Relaxed structures: Si0.0625Ge0.9375/Si on Si0.375Ge0.625(001)

Each layer is strained to the substrate's lattice, and an alloy is one quasirandom cell.

Bulk Si, strained in its (001) plane (Si4), relaxed in r2SCAN+rVV10:
{"group": "I4_1/amd", "origin": 2, "cell": {"a": 3.937, "c": 5.328}, "sites": [["Si", "4a", 0, 0.25, 0.875]]}

A superlattice of the two layers (Ge45Si51), relaxed in r2SCAN:
96
Lattice="7.8743 0 0 0 7.8743 0 0 0 33.0414" pbc="T T T"
Ge 0.028 -0.001 0.709
Ge 3.909 0.002 0.709
Ge 0.001 3.938 0.685
Ge 3.936 3.935 0.684
Si 1.968 0 2.117
Ge 5.906 0 2.118
Ge 1.968 3.937 2.118
Ge 5.906 3.937 2.118
Ge 1.968 1.94 3.519
Ge 5.907 1.968 3.544
Ge 1.968 5.934 3.521
Ge 5.905 5.906 3.545
Ge 0.005 1.965 4.963
Ge 3.932 1.965 4.961
Ge 0.005 5.91 4.97
Ge 3.932 5.91 4.964
Ge 0 0.007 6.402
Ge 3.937 0.001 6.394
Ge 0.005 3.931 6.397
Ge 3.932 3.936 6.389
Ge 1.973 0.006 7.826
Ge 5.901 0.006 7.826
Ge 1.973 3.932 7.827
Ge 5.901 3.932 7.826
Ge 1.969 5.906 9.243
Ge 5.905 5.911 9.249
Ge 1.997 1.968 9.268
Ge 5.878 1.964 9.274
Ge 0.004 1.964 10.674
Si 3.933 1.964 10.674
Ge 0.004 5.911 10.674
Ge 3.933 5.911 10.674
Ge 0.027 0.001 12.116
Ge 3.91 0.029 12.09
Ge 0 3.937 12.091
Ge 3.937 3.909 12.067
Si 1.974 0.005 13.506
Ge 5.9 0.005 13.509
Ge 1.974 3.932 13.508
Ge 5.9 3.932 13.51
Ge 1.969 1.94 14.914
Ge 5.905 1.968 14.941
Ge 1.975 5.934 14.904
Ge 5.898 5.907 14.931
Ge 0.006 5.911 16.35
Ge 0.007 1.963 16.361
Ge 3.931 1.963 16.364
Ge 3.93 5.911 16.362
Si 3.936 -0.001 17.741
Si 0.007 3.94 17.727
Si 3.93 3.938 17.731
Si 0.001 7.872 17.737
Si 5.907 3.938 19.049
Si 1.968 3.938 19.061
Si 1.968 7.873 19.063
Si 5.907 7.873 19.06
Si 1.968 1.969 20.391
Si 5.907 1.971 20.386
Si 1.968 5.905 20.392
Si 5.906 5.903 20.388
Si -0.001 1.969 21.721
Si 3.938 1.969 21.719
Si -0.001 5.905 21.721
Si 3.938 5.905 21.721
Si -0.001 0 23.051
Si 3.938 0 23.051
Si 0 3.937 23.052
Si 3.938 3.937 23.052
Si 1.969 0 24.383
Si 5.906 0 24.383
Si 1.969 3.937 24.383
Si 5.906 3.937 24.383
Si 1.969 1.969 25.714
Si 5.906 1.969 25.713
Si 1.969 5.905 25.714
Si 5.906 5.906 25.713
Si -0.001 1.969 27.044
Si 3.938 1.969 27.045
Si -0.001 5.905 27.045
Si 3.938 5.905 27.045
Si 0 0 28.374
Si 3.938 0 28.374
Si 3.939 3.937 28.377
Si 7.872 3.937 28.377
Si 1.969 -0.001 29.703
Si 5.906 -0.001 29.704
Si 1.968 3.938 29.704
Si 5.906 3.938 29.715
Si 1.967 1.968 31.031
Si 5.908 1.962 31.042
Si 1.968 5.906 31.033
Si 5.906 5.912 31.043
Si 0.005 1.964 32.363
Si 3.933 1.963 32.36
Si 0.005 5.911 32.361
Si 3.932 5.911 32.361
